Relaxed point defects in In2ZnSnN4 (Pmn21)

Each is one defect in a periodic cell, named by the atoms that it adds and removes. Nearby atoms may have rearranged, and its site needn't be the most stable one. Unless it was free, the lattice is the bulk crystal's, which may come from another functional.

Zn in place of one N atom (In16N31Sn8Zn9, charge +2, atomic moments summing to 0.7 μB), loosely relaxed in r2SCAN+rVV10:
64
Lattice="6.894 5.9829 -5.5825 6.894 -5.9829 -5.5825 -6.894 5.9829 -5.5825" pbc="T T T"
N 6.877 4.964 -14.691
In 5.153 3.899 -13.955
In 8.641 3.991 -13.956
N 3.459 0.932 -11.916
N 6.89 0.928 -11.948
N 10.304 0.907 -11.905
N 1.776 4.108 -11.877
N 3.474 6.938 -11.897
N 5.188 4.026 -11.8
N 8.634 4.029 -11.798
N 1.729 10.036 -11.779
In 1.728 2.007 -11.422
In 5.182 1.965 -11.163
In 8.595 1.971 -11.179
Zn 3.485 5.006 -11.203
In 1.733 7.971 -11.177
Sn 6.913 4.961 -11.132
Zn 0.22 2.607 -9.417
N 3.535 5.082 -9.162
N 6.891 -0.901 -9.104
N 10.401 -0.93 -9.126
N 3.396 -0.839 -9.105
N 0.06 4.853 -9.097
N 6.921 5.066 -9.085
N 5.205 1.942 -9
N 8.629 1.943 -9.011
N -1.682 1.979 -9.014
N -1.687 7.843 -9.028
N 1.716 7.905 -9.016
In 8.63 -1.935 -8.455
In 5.14 -1.881 -8.384
Zn 6.906 0.991 -8.37
Sn 10.326 0.968 -8.369
Sn 3.398 1.098 -8.355
In 5.223 4.002 -8.376
In 8.615 3.998 -8.355
Zn 0.03 6.927 -8.389
Sn 3.455 6.986 -8.388
In -1.828 4.095 -8.276
In 1.958 4.082 -8.231
Zn -0.329 0.614 -8.145
N 6.845 -5.067 -6.379
N -0.018 0.923 -6.264
N 3.447 0.92 -6.281
N 6.912 0.949 -6.331
N 5.181 -1.916 -6.214
N 5.171 4.032 -6.217
N -1.748 4.067 -6.155
N 1.74 4.037 -6.126
In 5.109 -3.997 -5.703
Zn 3.449 -0.997 -5.601
Sn 6.929 -0.962 -5.626
In 1.73 1.956 -5.556
In 5.183 1.97 -5.608
Sn -0.007 5.026 -5.575
Zn 3.494 5 -5.564
Sn 6.886 5.004 -5.595
In -1.733 2.009 -5.54
Zn -3.479 5.028 -5.548
N 3.414 -0.945 -3.564
N -1.737 2.014 -3.388
N 1.718 1.956 -3.393
Zn -0.026 1.003 -2.835
Sn 3.447 0.965 -2.828

Zn in place of one Sn atom (In16N32Sn7Zn9, charge -2), relaxed in r2SCAN+rVV10:
64
Lattice="6.894 5.9829 -5.5825 6.894 -5.9829 -5.5825 -6.894 5.9829 -5.5825" pbc="T T T"
N 6.895 5.044 -14.67
In 5.154 4.001 -13.965
In 8.635 4.001 -13.964
Sn 3.454 6.957 -13.954
N 3.436 0.926 -11.882
N 10.354 0.926 -11.882
N 6.895 0.955 -11.911
N 3.461 6.921 -11.886
N 5.177 4.05 -11.795
N 1.723 4.057 -11.758
N 8.614 4.05 -11.795
N 1.728 10.001 -11.768
In 1.705 2.029 -11.179
In 5.165 1.981 -11.175
In 8.625 1.981 -11.176
Zn 0 5.007 -11.156
Zn 3.408 4.98 -11.178
Sn 6.895 5.016 -11.157
In 1.671 7.884 -11.173
Sn 0.001 10.983 -11.159
N 3.463 -0.94 -9.122
N 6.895 -0.934 -9.131
N 10.326 -0.941 -9.122
N 3.47 5.045 -9.121
N 6.895 5.04 -9.085
N 0 5.074 -9.124
N -1.718 1.934 -9.001
N 1.719 1.934 -9.001
N 5.165 1.939 -9.011
N 8.623 1.939 -9.011
N -1.732 7.922 -8.993
N 1.733 7.922 -8.993
Zn 0 0.992 -8.372
Sn 3.441 0.974 -8.371
In -1.688 4.034 -8.444
In 1.688 4.034 -8.445
In 5.163 3.991 -8.354
In 8.626 3.991 -8.354
Zn 0 6.928 -8.394
Sn 3.461 6.957 -8.369
In 5.196 -1.953 -8.298
In 8.593 -1.953 -8.297
Zn 6.896 0.965 -8.342
N 6.895 0.89 -6.351
N 6.895 -5.057 -6.329
N 0.001 0.95 -6.32
N 3.435 0.938 -6.303
N 5.174 -1.926 -6.176
N 5.168 4.018 -6.186
N -1.729 4.05 -6.245
N 1.731 4.05 -6.245
In 5.19 -3.954 -5.596
Zn 3.489 -1.001 -5.596
In 5.225 1.902 -5.59
In -1.727 2.005 -5.585
In 1.729 2.005 -5.585
Zn -3.442 4.986 -5.584
Sn 0.001 5.008 -5.608
Zn 3.444 4.986 -5.584
N 3.424 -0.937 -3.539
N -1.714 1.956 -3.419
N 1.715 1.956 -3.419
Zn 0 0.991 -2.79
Sn 3.434 0.974 -2.787

Zn in place of one Sn atom (In16N32Sn7Zn9, charge -1, atomic moments summing to 0.8 μB), loosely relaxed in r2SCAN+rVV10:
64
Lattice="6.894 5.9829 -5.5825 6.894 -5.9829 -5.5825 -6.894 5.9829 -5.5825" pbc="T T T"
N 6.896 5.046 -14.67
In 5.161 3.997 -13.967
In 8.634 4.001 -13.965
Sn 3.457 6.955 -13.958
N 3.425 0.946 -11.878
N 10.354 0.915 -11.882
N 6.896 0.951 -11.915
N 3.464 6.924 -11.887
N 5.163 4.048 -11.793
N 8.613 4.045 -11.794
N 1.714 4.079 -11.762
N 1.727 10.008 -11.774
In 1.688 2.026 -11.17
In 5.172 1.978 -11.169
In 8.625 1.974 -11.174
Zn 3.412 4.996 -11.174
Sn 6.892 5.017 -11.158
In 1.685 7.899 -11.171
Sn 0 10.987 -11.157
Zn -0.016 5.008 -11.144
N 3.459 -0.937 -9.126
N 6.89 -0.933 -9.13
N 10.33 -0.948 -9.121
N 3.469 5.045 -9.124
N 6.894 5.043 -9.086
N 0 5.072 -9.134
N -1.716 1.934 -9.002
N 1.717 1.943 -8.999
N 5.172 1.935 -9.002
N 8.623 1.934 -9.008
N -1.723 7.912 -8.993
N 1.734 7.922 -8.995
Zn 0.002 0.993 -8.371
Sn 3.44 0.974 -8.371
In -1.689 4.029 -8.442
In 1.696 4.038 -8.43
In 5.166 3.992 -8.358
In 8.624 3.989 -8.361
Zn 0.011 6.93 -8.393
Sn 3.463 6.957 -8.37
In 5.188 -1.954 -8.308
In 8.589 -1.949 -8.318
Zn 6.899 0.961 -8.35
N 6.913 0.878 -6.354
N 6.886 -5.05 -6.33
N 3.442 0.928 -6.301
N 0.002 0.951 -6.321
N 5.181 -1.923 -6.179
N 1.732 4.045 -6.239
N 5.175 4.003 -6.187
N -1.733 4.06 -6.246
In 5.176 -3.959 -5.593
Zn 3.481 -1.005 -5.592
In 5.222 1.894 -5.583
In -1.723 2.011 -5.586
In 1.73 1.998 -5.58
Zn -3.445 4.995 -5.587
Sn 0.001 5.006 -5.607
Zn 3.447 4.976 -5.583
N 3.427 -0.938 -3.541
N -1.714 1.958 -3.42
N 1.717 1.958 -3.411
Zn -0.002 0.991 -2.793
Sn 3.437 0.972 -2.789

Zn in place of one In atom (In15N32Sn8Zn9, charge -1), loosely relaxed in r2SCAN+rVV10:
64
Lattice="6.894 5.9829 -5.5825 6.894 -5.9829 -5.5825 -6.894 5.9829 -5.5825" pbc="T T T"
N 6.897 5.047 -14.68
In 5.17 4.001 -13.972
In 8.624 4.007 -13.96
N 10.355 0.947 -11.877
N 6.881 0.952 -11.903
N 3.445 6.908 -11.884
N 3.364 0.984 -11.848
N 5.175 4.05 -11.802
N 8.619 4.052 -11.789
N 1.732 10.021 -11.793
N 1.728 3.953 -11.748
Zn 1.718 1.977 -11.161
In 5.123 1.981 -11.174
In 8.614 1.985 -11.168
Sn 0.029 4.977 -11.167
Zn 3.424 4.962 -11.176
Sn 6.89 5.024 -11.164
In 1.717 7.961 -11.166
Sn 0.032 11.047 -11.171
N 10.326 -0.951 -9.119
N 3.451 -0.944 -9.125
N 6.908 -0.945 -9.093
N 1.713 1.932 -9.1
N 3.454 5.042 -9.123
N -0.001 5.051 -9.095
N 6.894 5.057 -9.093
N -1.727 1.942 -8.999
N 5.176 1.938 -9.002
N 8.614 1.937 -8.999
N -1.738 7.913 -8.995
N 1.722 7.919 -8.993
In 5.168 -1.973 -8.373
Zn 0.028 1.005 -8.406
Sn 3.415 0.99 -8.418
Zn 6.889 0.977 -8.373
Sn 10.342 0.965 -8.374
In -1.732 4.011 -8.38
In 1.727 3.964 -8.43
In 5.172 4.001 -8.367
In 8.621 4.005 -8.377
Sn 3.451 6.949 -8.365
Zn -0.008 6.965 -8.37
In 8.619 -2.01 -8.32
Sn -3.478 6.968 -8.323
N 6.978 -4.988 -6.306
N 3.447 0.946 -6.336
N 6.897 0.925 -6.326
N 0.001 0.952 -6.346
N 5.165 -1.933 -6.205
N -1.726 4.056 -6.208
N 1.73 4.052 -6.245
N 5.193 4.054 -6.198
In 5.228 -4.005 -5.592
Zn 3.452 -0.966 -5.585
In -1.722 1.984 -5.586
In 1.728 1.991 -5.599
In 5.174 1.974 -5.585
Zn -3.458 5.044 -5.59
Sn 0.012 5.013 -5.583
Zn 3.45 4.996 -5.587
N 3.441 -0.924 -3.535
N 1.718 1.94 -3.451
N -1.719 1.938 -3.415
Zn 0.017 1.001 -2.756

Sn in place of one N atom (In16N31Sn9Zn8, charge +1), loosely relaxed in r2SCAN+rVV10:
64
Lattice="6.894 5.9829 -5.5825 6.894 -5.9829 -5.5825 -6.894 5.9829 -5.5825" pbc="T T T"
N 6.905 5.068 -14.684
In 8.678 4.041 -13.969
In 5.145 3.974 -13.932
N 6.883 0.968 -11.903
N 10.344 0.954 -11.893
N 1.77 4.078 -11.91
N 3.446 6.929 -11.864
N 8.651 4.046 -11.814
N 5.172 4.051 -11.78
N 1.735 10.041 -11.756
In 1.684 1.93 -11.736
In 5.136 1.98 -11.165
In 8.616 1.989 -11.185
Sn 0.065 5.014 -11.163
Zn 3.442 4.998 -11.168
Sn 6.927 4.954 -11.143
In 1.731 7.982 -11.121
N 3.577 -1.049 -9.119
N 10.398 -0.898 -9.114
Sn 1.378 1.964 -9.102
N 6.897 4.983 -9.103
N 3.442 5.082 -9.116
N -0.051 5.207 -9.104
N 6.892 -0.908 -9.043
N -1.846 1.932 -8.985
N 5.241 1.938 -8.999
N 8.567 1.966 -9.023
N -1.678 7.966 -9.025
N 1.749 7.954 -8.969
In 8.657 -1.956 -8.519
In -1.675 4.007 -8.385
In 5.144 3.995 -8.37
Sn 3.499 7.012 -8.371
Zn 0.006 7.073 -8.35
In 5.255 -2.051 -8.309
Sn 3.646 0.834 -8.28
Zn 6.919 1.001 -8.349
Sn 10.213 0.982 -8.336
In 8.631 4.004 -8.34
Zn -0.589 0.696 -8.143
In 1.677 4.416 -8.123
N -3.387 6.866 -6.433
N -0.005 0.915 -6.288
N 6.946 0.945 -6.331
N 5.235 -1.972 -6.158
N 3.535 0.88 -6.195
N 5.167 4.041 -6.206
N -1.706 4.055 -6.231
N 1.73 4.134 -6.002
In 5.194 -4.032 -5.568
Zn 3.492 -1.054 -5.565
In -1.737 2.026 -5.587
In 1.772 1.991 -5.644
In 5.247 1.992 -5.588
Zn -3.427 5.006 -5.581
Zn 3.511 5.047 -5.553
Sn 6.889 5.025 -5.614
Sn -0.06 5.069 -5.507
N 3.463 -1.019 -3.551
N -1.679 1.929 -3.461
N 1.761 1.908 -3.428
Zn -0.014 0.92 -2.941
Sn 3.536 0.913 -2.916
N -0.123 0.866 -0.935

Sn in place of one N atom (In16N31Sn9Zn8, charge +3), relaxed in r2SCAN+rVV10:
64
Lattice="6.894 5.9829 -5.5825 6.894 -5.9829 -5.5825 -6.894 5.9829 -5.5825" pbc="T T T"
N 6.891 4.982 -14.716
In 5.064 4.035 -14.133
In 8.719 4.041 -14.131
Sn 3.467 6.896 -13.929
Zn 6.89 2.916 -12.533
N 3.425 0.852 -11.955
N 1.771 3.936 -11.885
N 5.276 3.941 -11.871
N 8.502 3.942 -11.869
N 3.48 6.837 -11.879
N 6.891 1.044 -11.802
N 1.73 9.932 -11.785
In 1.699 7.848 -11.254
In 1.698 1.892 -11.229
Zn 3.42 4.919 -11.232
Sn -0.017 4.734 -11.108
Sn 6.888 5.136 -11.082
In 4.975 1.886 -10.993
In 8.808 1.885 -10.994
N 6.889 -0.962 -9.169
N 3.513 -0.936 -9.224
N 10.265 -0.945 -9.216
N 3.422 4.984 -9.192
N -1.723 1.85 -9.063
N 1.713 1.859 -9.058
N 6.891 5.019 -9.052
N -1.683 7.868 -9.017
N 1.694 7.88 -9.024
N 5.165 1.893 -8.894
N 8.616 1.89 -8.895
In -1.707 3.908 -8.509
In 1.711 3.912 -8.487
In 5.183 -2.028 -8.441
In 8.591 -2.029 -8.431
Zn -0.004 0.918 -8.429
In 5.149 3.974 -8.355
In 8.635 3.973 -8.359
Sn 0.014 6.631 -8.442
Sn 3.473 6.906 -8.432
Sn 3.419 0.918 -8.346
Zn 6.889 0.886 -8.333
N -0.003 0.962 -6.393
N 3.46 6.829 -6.375
N 5.099 -2.053 -6.316
N 6.89 0.723 -6.26
N 3.408 0.856 -6.295
N -1.703 4.044 -6.349
N 1.7 4.04 -6.333
N 5.16 3.948 -6.198
In 5.186 -4.095 -5.651
Zn 3.46 -1.064 -5.652
In 5.189 1.864 -5.667
Zn -3.439 4.933 -5.675
Zn 3.434 4.93 -5.668
In -1.725 1.994 -5.647
In 1.719 1.989 -5.638
Sn 6.893 4.941 -5.627
Sn -0.003 4.98 -5.628
N 3.467 -1 -3.612
N -1.723 1.896 -3.494
N 1.723 1.895 -3.486
Sn 3.422 0.92 -2.846
Zn -0.002 0.981 -2.818
N -0.003 0.857 -0.801

Sn in place of one N atom (In16N31Sn9Zn8, charge +5), loosely relaxed in r2SCAN+rVV10:
64
Lattice="6.894 5.9829 -5.5825 6.894 -5.9829 -5.5825 -6.894 5.9829 -5.5825" pbc="T T T"
N 6.977 5.104 -14.721
In 5.25 3.913 -14.114
In 8.72 3.989 -14.03
Zn 5.088 5.94 -12.332
N 6.94 1.001 -11.978
N 3.529 7.009 -11.977
N 10.388 0.919 -11.905
N 3.507 0.98 -11.935
N 8.795 4.038 -11.883
N 5.344 4.089 -11.852
N 1.743 4.069 -11.846
N 1.808 10.04 -11.782
In 1.748 2.005 -11.475
In 8.668 1.992 -11.257
In 5.229 1.999 -11.223
In 1.735 7.979 -11.194
Sn 7.172 4.919 -11.084
Zn 3.298 4.918 -11.039
N 3.51 -0.908 -9.184
N 6.951 -0.881 -9.127
N 10.44 -0.898 -9.126
N -1.66 1.981 -9.052
N 5.212 1.997 -9.06
N 8.595 2.021 -9.086
N 3.497 5.035 -9.103
N 0.06 5.067 -9.139
N 6.977 5.084 -9.074
N -1.642 7.879 -9.079
N 1.778 7.922 -9.049
Sn 0.222 1.138 -8.538
Sn 10.286 1.058 -8.529
In 5.248 -1.918 -8.37
In 8.681 -1.922 -8.449
Sn 3.607 0.94 -8.369
Zn 6.944 1.014 -8.417
In 5.244 4.038 -8.382
In -1.689 4.085 -8.423
Zn 0.069 6.988 -8.416
Sn 3.491 6.98 -8.382
In 8.706 4.041 -8.344
In 1.751 4.159 -8.304
N -0.031 0.913 -6.386
N 6.949 0.958 -6.399
N 6.904 -5.034 -6.346
N 3.447 0.964 -6.336
N -1.669 4.181 -6.279
N 5.226 -1.9 -6.232
N 1.766 4.059 -6.193
N 5.223 4.05 -6.22
In 5.185 -3.955 -5.684
In 5.227 1.982 -5.656
Sn 6.954 5.004 -5.662
Zn 3.542 -0.969 -5.613
Sn 6.925 -0.931 -5.617
Zn 3.527 5.006 -5.605
Zn -3.4 5.063 -5.629
Sn 0.052 5.102 -5.601
In 1.766 2.024 -5.549
In -1.731 2.267 -5.481
N 3.484 -0.921 -3.594
N -1.681 1.985 -3.394
N 1.764 1.972 -3.414
Sn 3.506 0.982 -2.854
Zn 0.041 1.025 -2.834

Sn in place of one N atom (In16N31Sn9Zn8, charge -1), loosely relaxed in r2SCAN+rVV10:
64
Lattice="6.894 5.9829 -5.5825 6.894 -5.9829 -5.5825 -6.894 5.9829 -5.5825" pbc="T T T"
N 6.783 4.907 -14.693
In 8.617 4.088 -13.97
In 5.069 3.943 -13.911
N 1.736 4.146 -12.006
N 6.861 0.985 -11.915
N 10.34 0.981 -11.881
N 3.398 6.95 -11.859
N 5.117 4.022 -11.758
N 8.603 4.055 -11.808
N 1.706 10.044 -11.754
In 1.712 2.014 -11.62
In 5.096 1.956 -11.154
In 8.596 1.997 -11.179
Sn 0.053 5.025 -11.164
Zn 3.4 5.012 -11.172
Sn 6.864 4.946 -11.117
In 1.694 7.992 -11.104
N 3.542 -1.039 -9.123
N 6.857 -0.887 -9.091
N 10.356 -0.903 -9.13
N 6.881 4.972 -9.073
N -0.058 5.225 -9.106
N 3.506 5.209 -9.142
N -1.898 1.921 -8.971
N 5.268 1.931 -9.001
Sn 1.406 2.007 -9.041
N 8.553 1.955 -9.023
N -1.75 7.936 -9.031
N 1.732 7.983 -8.952
In 8.608 -1.972 -8.583
In -1.669 3.985 -8.404
In 5.104 3.989 -8.391
Zn -0.03 7.088 -8.363
Sn 3.505 7.085 -8.355
In 5.235 -2.005 -8.306
Sn 3.623 0.87 -8.314
Zn 6.916 1 -8.346
Sn 10.204 0.972 -8.333
In 8.612 3.983 -8.333
Zn -0.449 0.709 -8.213
In 1.755 4.416 -8.216
N -3.424 6.861 -6.456
N 6.907 0.965 -6.322
N 5.215 -1.962 -6.153
N -0.099 0.877 -6.224
N 3.507 0.877 -6.217
N -1.734 4.057 -6.248
N 5.137 4.052 -6.234
N 1.711 4.14 -6.039
In 1.702 1.97 -5.732
Zn 3.455 -1.047 -5.573
In -1.771 2.02 -5.583
In 5.196 2.007 -5.588
Zn -3.452 5.009 -5.587
Sn 6.857 5.03 -5.593
Sn -0.073 5.068 -5.557
Zn 3.487 5.055 -5.563
In 5.207 -4.028 -5.53
N 3.443 -1.043 -3.555
N 1.722 1.898 -3.496
N -1.668 1.986 -3.445
Zn -0.024 0.927 -2.918
Sn 3.468 0.897 -2.932
N -0.09 0.892 -0.902

Sn in place of one N atom (In16N31Sn9Zn8, charge +2, atomic moments summing to 0.7 μB), loosely relaxed in r2SCAN+rVV10:
64
Lattice="6.894 5.9829 -5.5825 6.894 -5.9829 -5.5825 -6.894 5.9829 -5.5825" pbc="T T T"
N 6.917 5.075 -14.679
In 8.677 4.033 -13.962
In 5.156 3.961 -13.936
In 1.675 1.947 -11.975
N 10.338 0.943 -11.885
N 6.881 0.963 -11.902
N 1.779 4.084 -11.9
N 3.449 6.921 -11.86
N 5.18 4.048 -11.785
N 8.655 4.038 -11.81
N 1.741 10.034 -11.754
In 8.613 1.983 -11.176
Sn 0.063 5.004 -11.161
Zn 3.461 4.996 -11.165
In 5.141 1.982 -11.149
Sn 6.934 4.943 -11.139
In 1.728 7.972 -11.127
Sn 1.281 1.95 -9.245
N 3.536 -0.982 -9.11
N 6.889 -0.898 -9.064
N 10.418 -0.894 -9.122
N 6.912 4.988 -9.101
N -0.009 5.149 -9.087
N 3.475 5.093 -9.116
N -1.822 1.923 -8.97
N 5.221 1.944 -8.984
N 8.57 1.966 -9.014
N -1.641 7.947 -9.037
N 1.751 7.951 -8.974
In 8.662 -1.901 -8.529
Zn 6.907 1.006 -8.352
In -1.681 3.996 -8.373
In 5.17 4 -8.363
Sn 3.498 7.027 -8.361
In 5.227 -1.994 -8.314
Sn 3.573 0.909 -8.28
Sn 10.222 0.986 -8.331
In 8.644 4.007 -8.337
Zn 0.033 7.053 -8.343
Zn -0.587 0.673 -8.092
In 1.743 4.422 -8.123
N -3.388 6.871 -6.413
N -0.004 0.921 -6.251
N 6.944 0.928 -6.329
N 5.232 -1.969 -6.161
N 3.501 0.895 -6.198
N 5.169 4.03 -6.201
N -1.719 4.055 -6.225
N 1.727 4.086 -6.028
In 5.18 -4.027 -5.561
Zn 3.489 -1.051 -5.581
In -1.749 2.028 -5.572
In 1.757 1.968 -5.57
In 5.243 1.977 -5.605
Zn -3.433 5.009 -5.57
Zn 3.52 5.039 -5.556
Sn 6.892 5 -5.607
Sn -0.064 5.059 -5.527
N 3.477 -1.02 -3.561
N -1.694 1.97 -3.443
N 1.774 1.918 -3.334
Zn -0.065 0.91 -2.942
Sn 3.585 0.898 -2.91
N -0.136 0.851 -0.911

Sn in place of one N atom (In16N31Sn9Zn8, charge +4, atomic moments summing to 0.7 μB), loosely relaxed in r2SCAN+rVV10:
64
Lattice="6.894 5.9829 -5.5825 6.894 -5.9829 -5.5825 -6.894 5.9829 -5.5825" pbc="T T T"
N 6.952 5.103 -14.717
In 5.252 3.888 -14.116
In 8.735 4.042 -14.028
Zn 5.054 5.915 -12.306
N 3.523 0.983 -11.957
N 6.953 0.986 -11.99
N 3.51 7.002 -11.962
N 10.388 0.918 -11.899
N 8.791 4.043 -11.875
N 5.352 4.071 -11.854
N 1.744 4.044 -11.842
N 1.808 10.049 -11.78
In 1.782 1.99 -11.377
In 8.667 1.994 -11.252
In 5.247 1.984 -11.209
Sn 0.042 5.038 -11.183
In 1.726 7.991 -11.179
Sn 7.165 4.923 -11.073
Zn 3.271 4.913 -11.016
N 3.499 -0.819 -9.173
N 6.963 -0.896 -9.14
N 10.432 -0.921 -9.118
N -1.752 1.976 -9.059
N 5.304 1.998 -9.06
N 8.582 2.02 -9.084
N 0.107 5.024 -9.122
N 3.521 5.058 -9.099
N 6.993 5.099 -9.061
N -1.632 7.858 -9.1
N 1.783 7.955 -9.034
Sn 10.248 1.036 -8.52
Sn 3.512 1.125 -8.464
Sn 0.15 1.164 -8.541
In 8.671 -1.953 -8.444
In 5.213 -1.847 -8.373
Zn 6.945 0.999 -8.413
In 5.262 4.032 -8.393
In -1.676 4.075 -8.424
Zn 0.088 6.965 -8.426
Sn 3.49 6.989 -8.375
In 1.812 4.029 -8.344
In 8.716 4.037 -8.347
N -0.07 0.9 -6.364
N 6.962 0.944 -6.385
N 3.452 0.96 -6.385
N 6.927 -5.016 -6.335
N -1.67 4.173 -6.275
N 5.232 -1.894 -6.231
N 1.774 4.042 -6.214
N 5.228 4.05 -6.225
In 5.187 -3.948 -5.689
In 5.217 1.967 -5.685
Sn 6.951 5.017 -5.659
Zn 3.545 -0.944 -5.637
In 1.777 2.003 -5.578
Zn 3.521 4.996 -5.608
Zn -3.394 5.077 -5.613
Sn 0.07 5.084 -5.617
In -1.737 2.261 -5.461
N 3.499 -0.933 -3.604
N -1.69 2.024 -3.366
N 1.77 1.955 -3.437
Sn 3.511 0.972 -2.867
Zn 0.041 1.046 -2.825

Sn in place of one Zn atom (In16N32Sn9Zn7, charge +2), relaxed in r2SCAN+rVV10:
64
Lattice="6.894 5.9829 -5.5825 6.894 -5.9829 -5.5825 -6.894 5.9829 -5.5825" pbc="T T T"
N 6.897 5.032 -14.685
In 5.131 3.957 -13.95
In 8.662 3.957 -13.949
N 3.458 0.929 -11.888
N 6.896 0.942 -11.923
N 10.337 0.929 -11.888
N 3.462 6.919 -11.885
N 5.173 4.049 -11.795
N 8.621 4.048 -11.795
N 1.735 4.058 -11.796
N 1.735 10.021 -11.785
In 1.746 2.001 -11.236
In 5.183 1.975 -11.174
In 8.611 1.974 -11.174
Zn 3.454 4.999 -11.169
In 1.716 7.952 -11.172
Sn 6.897 4.968 -11.131
N 3.441 -0.942 -9.129
N 6.897 -0.923 -9.098
N 10.352 -0.942 -9.129
N 0.002 5.042 -9.104
N 3.458 5.037 -9.133
N 6.897 5.058 -9.08
N -1.725 1.944 -9.015
N 1.731 1.944 -9.015
N 5.174 1.948 -9.01
N 8.619 1.947 -9.009
N -1.715 7.907 -9.009
N 1.72 7.907 -9.009
In 5.179 -1.97 -8.38
In 8.614 -1.97 -8.38
Sn 0.003 0.988 -8.39
Sn 3.5 0.952 -8.36
Zn 6.897 0.99 -8.38
Sn 10.294 0.952 -8.359
In 5.167 4.002 -8.37
In 8.627 4.002 -8.371
In -1.734 4.058 -8.366
In 1.739 4.058 -8.366
Sn -3.442 6.945 -8.374
Sn 3.448 6.945 -8.374
Zn 0.002 6.964 -8.376
N 6.897 -5.035 -6.297
N 0.003 0.942 -6.318
N 3.438 0.936 -6.304
N 6.897 0.94 -6.344
N 5.165 -1.924 -6.213
N -1.719 4.043 -6.212
N 1.725 4.043 -6.212
N 5.165 4.038 -6.202
In 5.154 -3.982 -5.653
Zn 3.446 -0.984 -5.587
Sn 6.897 -0.967 -5.588
In 5.184 1.969 -5.589
Zn -3.444 4.999 -5.587
Sn 0.003 5.021 -5.579
Zn 3.449 4.999 -5.586
Sn 6.897 4.993 -5.637
In -1.756 2.01 -5.542
In 1.762 2.01 -5.542
N 3.442 -0.947 -3.551
N -1.714 1.937 -3.398
N 1.72 1.937 -3.398
Zn 0.003 0.99 -2.777

Sn in place of one In atom (In15N32Sn9Zn8, charge +1), relaxed in r2SCAN+rVV10:
64
Lattice="6.894 5.9829 -5.5825 6.894 -5.9829 -5.5825 -6.894 5.9829 -5.5825" pbc="T T T"
N 6.9 5.052 -14.677
In 5.172 4.007 -13.96
In 8.623 4 -13.95
N 6.886 0.939 -11.918
N 10.348 0.93 -11.891
N 3.4 0.982 -11.87
N 3.442 6.905 -11.886
N 1.714 3.979 -11.777
N 5.173 4.049 -11.794
N 8.62 4.047 -11.785
N 1.732 10.032 -11.801
Sn 1.722 1.983 -11.172
In 5.194 1.995 -11.159
In 8.614 1.978 -11.172
Zn 3.463 4.997 -11.163
Sn 6.897 5.024 -11.164
In 1.725 7.966 -11.166
Sn 0.013 10.983 -11.155
N 3.444 -0.941 -9.127
N 6.896 -0.934 -9.092
N 10.343 -0.942 -9.122
N 1.732 1.938 -9.08
N -0.001 5.044 -9.094
N 3.444 5.035 -9.126
N 6.894 5.061 -9.092
N -1.722 1.939 -9.002
N 5.176 1.942 -8.999
N 8.615 1.937 -9.005
N -1.721 7.922 -8.998
N 1.72 7.922 -9
In 5.166 -1.983 -8.383
In 8.624 -1.975 -8.396
Zn -0.013 0.982 -8.379
Sn 3.465 0.963 -8.375
Zn 6.9 0.987 -8.377
Sn 10.339 0.971 -8.373
In -1.729 4.002 -8.372
In 1.725 4.015 -8.372
In 5.171 4.009 -8.378
In 8.618 4.001 -8.387
Zn 0.002 6.969 -8.378
Sn 3.445 6.951 -8.378
N 6.946 -5.006 -6.298
N 3.442 0.95 -6.313
N 6.903 0.932 -6.333
N 0.004 0.954 -6.344
N 5.164 -1.936 -6.216
N 1.725 4.04 -6.215
N -1.735 4.054 -6.206
N 5.18 4.06 -6.211
In 5.155 -3.99 -5.581
Zn 3.442 -0.979 -5.587
Sn 6.874 -0.969 -5.571
In -1.724 1.98 -5.587
In 1.716 1.982 -5.575
In 5.18 1.986 -5.59
Zn -3.45 4.991 -5.581
Sn -0.001 5.012 -5.58
Zn 3.447 4.997 -5.584
N 3.449 -0.936 -3.537
N -1.717 1.933 -3.415
N 1.72 1.942 -3.408
Zn -0.001 0.993 -2.802
Sn 3.447 0.975 -2.808

In in place of one N atom (In17N31Sn8Zn8, charge +2), loosely relaxed in r2SCAN+rVV10:
64
Lattice="6.894 5.9829 -5.5825 6.894 -5.9829 -5.5825 -6.894 5.9829 -5.5825" pbc="T T T"
N 6.895 4.838 -14.849
In 5.179 3.949 -13.918
In 8.613 3.95 -13.918
Sn 3.495 6.94 -13.902
N 6.895 0.948 -11.908
N 10.361 0.922 -11.85
N 1.799 9.951 -11.871
N 3.43 0.923 -11.846
N 5.133 3.943 -11.751
N 8.661 3.941 -11.751
N 3.558 6.934 -11.825
N 1.732 4.117 -11.735
In 1.784 2.064 -11.259
Sn 6.898 4.963 -11.25
In 1.745 7.918 -11.16
In 5.176 1.915 -11.121
In 8.616 1.913 -11.122
Sn 0.002 5.044 -11.086
Zn 3.502 4.999 -11.137
Zn -0.006 0.795 -9.567
N 3.406 -0.945 -9.078
N 6.896 -0.93 -9.073
N 10.385 -0.945 -9.077
N 3.437 5.029 -9.114
N 6.896 5.053 -9.127
N 5.135 1.886 -8.958
N 8.655 1.886 -8.958
N 0.002 5.048 -9.034
N -1.732 7.888 -9.001
N 1.734 7.888 -9.002
N -1.624 1.91 -8.934
N 1.623 1.908 -8.93
In 5.157 3.972 -8.451
In 8.634 3.971 -8.452
Zn 0.001 6.979 -8.357
In 5.162 -1.896 -8.309
In 8.629 -1.895 -8.305
Sn 3.402 0.957 -8.32
Zn 6.895 0.98 -8.349
In -1.728 4.031 -8.328
In 1.732 4.032 -8.328
Sn -3.42 6.917 -8.322
Sn 3.423 6.918 -8.325
In 0.009 1.351 -7.159
N 6.896 0.943 -6.313
N 5.1 3.968 -6.288
N 5.166 -1.864 -6.155
N 3.339 0.952 -6.243
N -1.792 4.196 -6.172
N 1.796 4.197 -6.172
N 6.894 -5.097 -6.142
Sn 6.896 4.78 -5.766
In 5.109 -3.916 -5.679
Zn 3.396 -0.983 -5.554
In 5.154 1.934 -5.577
Sn 0.002 5.042 -5.556
Zn -3.524 5.035 -5.532
Zn 3.529 5.037 -5.532
In -1.854 2.231 -5.353
In 1.864 2.235 -5.348
N 3.46 -0.953 -3.531
N -1.726 1.967 -3.251
N 1.729 1.967 -3.248
Zn 0.001 0.957 -2.75
